Relaxed surfaces of AgSbNa2 (Cmcm)

Miller indices refer to the conventional cell with roughly a = 9.2 Å, b = 7.7 Å, c = 5.8 Å. A slab's termination, or an adsorbate's site, needn't be the most stable one. Unless it was free, the lattice is the bulk crystal's, which may come from another functional.

A (110) slab (6 Ag, 12 Na and 6 Sb atoms), relaxed in r2SCAN+rVV10:
24
Lattice="5.7014 0 0 0 6.0376 0 0 0 32.3838" pbc="T T F"
Na 4.276 5.502 7.776
Sb 4.276 2.441 8.457
Na 1.425 3.562 9.276
Ag 2.864 0.978 10.268
Ag 5.688 0.978 10.268
Na 4.276 3.908 11.275
Sb 1.425 5.449 11.926
Na 1.425 2.38 13.062
Na 4.276 0.356 13.367
Sb 4.276 3.328 14.458
Na 1.425 4.876 15.141
Ag 0 1.827 16.192
Ag 2.851 1.827 16.192
Na 4.276 4.816 17.243
Sb 1.425 0.327 17.926
Na 1.425 3.299 19.017
Na 4.276 1.274 19.322
Sb 4.276 4.243 20.458
Na 1.425 5.784 21.109
Ag 0.013 2.677 22.115
Ag 2.838 2.677 22.115
Na 4.276 0.092 23.108
Sb 1.425 1.213 23.927
Na 1.425 4.19 24.608
